Relaxed crystal structures

KCoMnTe2 (Cc), relaxed in r2SCAN:
{"group": "Cc", "cell": {"a": 15.917, "b": 4.242, "c": 8.401, "beta": 105.35}, "sites": [["K", "4a", 0, 0.002, 0], ["Co", "4a", 0.25, 0.0323, 0.3747], ["Mn", "4a", 0.2524, 0.4992, 0.1261], ["Te", "4a", 0.1403, 0.4631, 0.8199], ["Te", "4a", 0.3604, 0.0008, 0.6801]]}

TiFeCo2Sb2 (P-4m2), relaxed in r2SCAN:
{"group": "P-4m2", "cell": {"a": 4.125, "c": 5.83}, "sites": [["Ti", "1a", 0, 0, 0], ["Fe", "1c", 0.5, 0.5, 0.5], ["Co", "2g", 0, 0.5, 0.2498], ["Sb", "1b", 0.5, 0.5, 0], ["Sb", "1d", 0, 0, 0.5]]}

TaMnCo2Sb2 (I-42d), relaxed in r2SCAN:
{"group": "I-42d", "cell": {"a": 5.897, "c": 11.806}, "sites": [["Ta", "4a", 0, 0, 0], ["Mn", "4b", 0, 0, 0.5], ["Co", "8d", 0.2324, 0.25, 0.125], ["Sb", "8c", 0, 0, 0.2558]]}

TiMnCo2Sb2 (I-42d), relaxed in r2SCAN:
{"group": "I-42d", "cell": {"a": 5.856, "c": 11.729}, "sites": [["Ti", "4a", 0, 0, 0], ["Mn", "4b", 0, 0, 0.5], ["Co", "8d", 0.2419, 0.25, 0.125], ["Sb", "8c", 0, 0, 0.2515]]}
